Relaxed structures from a DFT study of these cases:
- W (Im-3m)
- pseudomorphic W on Al(100)

They can include metastable forms and reference structures, such as a clean host or a free molecule. Learned potentials proposed many of the starting structures, and made any amorphous part.

Whole layers (Al9W), relaxed in r2SCAN+rVV10 with the first 2 atoms held:
10
Lattice="2.821 0 0 0 2.821 0 0 0 38" pbc="T T F"
Al 0 0 2
Al 1.411 1.411 3.995
Al 0 0 5.993
Al 1.411 1.411 7.978
Al 0 0 9.974
Al 1.411 1.411 11.965
Al 0 0 13.941
Al 1.411 1.411 15.964
Al 0 0 18.035
W 1.411 1.411 19.911

Whole layers (Al9W), relaxed in PBEsol with the first 2 atoms held:
10
Lattice="2.8386 0 0 0 2.8386 0 0 0 38.2364" pbc="T T F"
Al 0 0 2.012
Al 1.419 1.419 4.02
Al 0 0 6.023
Al 1.419 1.419 8.015
Al 0 0 10.016
Al 1.419 1.419 12.009
Al 0 0 13.991
Al 1.419 1.419 16.026
Al 0 0 18.105
W 1.419 1.419 19.951

Whole layers (Al9W), relaxed in rev-vdW-DF2 with the first 2 atoms held:
10
Lattice="2.8594 0 0 0 2.8594 0 0 0 38.5172" pbc="T T F"
Al 0 0 2.027
Al 1.43 1.43 4.049
Al 0 0 6.066
Al 1.43 1.43 8.069
Al 0 0 10.082
Al 1.43 1.43 12.086
Al 0 0 14.078
Al 1.43 1.43 16.13
Al 0 0 18.22
W 1.43 1.43 20.073

Whole layers (Al9W), relaxed in RPBE with the first 2 atoms held:
10
Lattice="2.8748 0 0 0 2.8748 0 0 0 38.725" pbc="T T F"
Al 0 0 2.038
Al 1.437 1.437 4.071
Al 0 0 6.1
Al 1.437 1.437 8.116
Al 0 0 10.14
Al 1.437 1.437 12.157
Al 0 0 14.162
Al 1.437 1.437 16.222
Al 0 0 18.329
W 1.437 1.437 20.201

Whole layers (Al9W2), relaxed in r2SCAN+rVV10 with the first 2 atoms held:
11
Lattice="2.821 0 0 0 2.821 0 0 0 38" pbc="T T F"
Al 0 0 2
Al 1.411 1.411 3.995
Al 0 0 5.993
Al 1.411 1.411 7.975
Al 0 0 9.972
Al 1.411 1.411 11.955
Al 0 0 13.937
Al 1.411 1.411 15.936
Al 0 0 17.976
W 1.411 1.411 19.912
W 0 0 21.978

Whole layers (Al9W2), relaxed in r2SCAN+rVV10 with the first 2 atoms held:
11
Lattice="2.821 0 0 0 2.821 0 0 0 38" pbc="T T F"
Al 0 0 2
Al 1.411 1.411 3.995
Al 2.815 2.817 5.996
Al 1.401 1.404 7.978
Al 2.812 2.816 9.974
Al 1.394 1.4 11.96
Al 2.798 2.805 13.937
Al 1.39 1.399 15.927
Al 2.78 2.791 17.974
W 1.349 1.36 19.952
W 0.362 0.374 22.023

Whole layers (Al9W2), relaxed in PBEsol with the first 2 atoms held:
11
Lattice="2.8386 0 0 0 2.8386 0 0 0 38.2364" pbc="T T F"
Al 0 0 2.012
Al 1.419 1.419 4.02
Al 2.834 2.834 6.027
Al 1.412 1.412 8.02
Al 2.834 2.833 10.024
Al 1.408 1.407 12.017
Al 2.821 2.821 14.004
Al 1.407 1.406 16.003
Al 2.801 2.801 18.063
W 1.364 1.363 20.015
W 0.343 0.342 22.023

Whole layers (Al9W2), relaxed in rev-vdW-DF2 with the first 2 atoms held:
11
Lattice="2.8594 0 0 0 2.8594 0 0 0 38.5172" pbc="T T F"
Al 0 0 2.027
Al 1.43 1.43 4.049
Al 2.844 2.849 6.07
Al 1.407 1.415 8.075
Al 2.836 2.846 10.09
Al 1.389 1.403 12.094
Al 2.807 2.824 14.091
Al 1.38 1.399 16.102
Al 2.759 2.785 18.176
W 1.3 1.328 20.14
W 0.287 0.315 22.159

Whole layers (Al9W2), relaxed in RPBE with the first 2 atoms held:
11
Lattice="2.8748 0 0 0 2.8748 0 0 0 38.725" pbc="T T F"
Al 0 0 2.038
Al 1.437 1.437 4.071
Al 2.866 2.865 6.105
Al 1.423 1.423 8.123
Al 2.862 2.861 10.152
Al 1.413 1.412 12.17
Al 2.842 2.84 14.18
Al 1.408 1.406 16.204
Al 2.811 2.807 18.292
W 1.345 1.341 20.28
W 0.333 0.329 22.321

Whole layers (Al9W3), relaxed in r2SCAN+rVV10 with the first 2 atoms held:
12
Lattice="2.821 0 0 0 2.821 0 0 0 38" pbc="T T F"
Al 0 0 2
Al 1.411 1.411 3.995
Al 0 0 6.001
Al 1.411 1.411 7.993
Al 0 0 10.002
Al 1.411 1.411 12
Al 0 0 13.994
Al 1.411 1.411 16.008
Al 0 0 18.087
W 1.411 1.411 20.01
W 0 0 22.099
W 1.41 1.41 24.11

Whole layers (Al9W3), relaxed in r2SCAN+rVV10 with the first 2 atoms held:
12
Lattice="2.821 0 0 0 2.821 0 0 0 38" pbc="T T F"
Al 0 0 2
Al 1.411 1.411 3.995
Al 0.003 0.001 6.002
Al 1.414 1.412 7.993
Al 0.005 0.001 10
Al 1.419 1.414 11.996
Al 0.009 0.002 13.987
Al 1.422 1.414 15.996
Al 0.024 0.014 18.078
W 1.446 1.436 20.02
W 0.246 0.236 22.136
W 1.958 1.948 24.142

Whole layers (Al9W3), relaxed in PBEsol with the first 2 atoms held:
12
Lattice="2.8386 0 0 0 2.8386 0 0 0 38.2364" pbc="T T F"
Al 0 0 2.012
Al 1.419 1.419 4.02
Al 0.001 0.005 6.032
Al 1.419 1.426 8.031
Al 2.838 0.01 10.046
Al 1.42 1.434 12.046
Al 2.837 0.016 14.045
Al 1.42 1.442 16.064
Al 0.01 0.04 18.154
W 1.435 1.467 20.059
W 0.174 0.207 22.095
W 1.829 1.861 24.006

Whole layers (Al9W3), relaxed in rev-vdW-DF2 with the first 2 atoms held:
12
Lattice="2.8594 0 0 0 2.8594 0 0 0 38.5172" pbc="T T F"
Al 0 0 2.027
Al 1.43 1.43 4.049
Al 0.005 0.005 6.074
Al 1.437 1.437 8.084
Al 0.009 0.009 10.108
Al 1.445 1.445 12.117
Al 0.015 0.015 14.125
Al 1.451 1.451 16.155
Al 0.046 0.045 18.257
W 1.483 1.482 20.169
W 0.231 0.23 22.212
W 1.912 1.91 24.128

Whole layers (Al9W3), relaxed in RPBE with the first 2 atoms held:
12
Lattice="2.8748 0 0 0 2.8748 0 0 0 38.725" pbc="T T F"
Al 0 0 2.038
Al 1.437 1.437 4.071
Al 0.004 0 6.108
Al 1.442 1.436 8.131
Al 0.006 2.872 10.169
Al 1.447 1.435 12.192
Al 0.01 2.871 14.213
Al 1.451 1.436 16.253
Al 0.029 0.009 18.372
W 1.473 1.452 20.311
W 0.231 0.209 22.398
W 1.95 1.928 24.355

Whole layers (Al9W, net moment 0.3 μB), relaxed in r2SCAN+rVV10 with the first 2 atoms held:
10
Lattice="2.821 0 0 0 2.821 0 0 0 38" pbc="T T F"
Al 0 0 2
Al 1.411 1.411 3.995
Al 0 0 5.975
Al 1.411 1.411 7.962
Al 0 0 9.941
Al 1.411 1.411 11.908
Al 0 0 13.891
Al 1.411 1.411 15.936
W 0 0 17.87
Al 1.411 1.411 19.856

Whole layers (Al9W), relaxed in PBEsol with the first 2 atoms held:
10
Lattice="2.8386 0 0 0 2.8386 0 0 0 38.2364" pbc="T T F"
Al 0 0 2.012
Al 1.419 1.419 4.02
Al 0 0 6.007
Al 1.419 1.419 8.004
Al 0 0 9.991
Al 1.419 1.419 11.965
Al 0 0 13.96
Al 1.419 1.419 16.017
W 0 0 17.921
Al 1.419 1.419 19.87

Whole layers (Al9W), relaxed in rev-vdW-DF2 with the first 2 atoms held:
10
Lattice="2.8594 0 0 0 2.8594 0 0 0 38.5172" pbc="T T F"
Al 0 0 2.027
Al 1.43 1.43 4.049
Al 0 0 6.048
Al 1.43 1.43 8.058
Al 0 0 10.055
Al 1.43 1.43 12.039
Al 0 0 14.049
Al 1.43 1.43 16.117
W 0 0 18.025
Al 1.43 1.43 19.996

Whole layers (Al9W), relaxed in RPBE with the first 2 atoms held:
10
Lattice="2.8748 0 0 0 2.8748 0 0 0 38.725" pbc="T T F"
Al 0 0 2.038
Al 1.437 1.437 4.071
Al 0 0 6.083
Al 1.437 1.437 8.105
Al 0 0 10.115
Al 1.437 1.437 12.113
Al 0 0 14.134
Al 1.437 1.437 16.216
W 0 0 18.145
Al 1.437 1.437 20.138
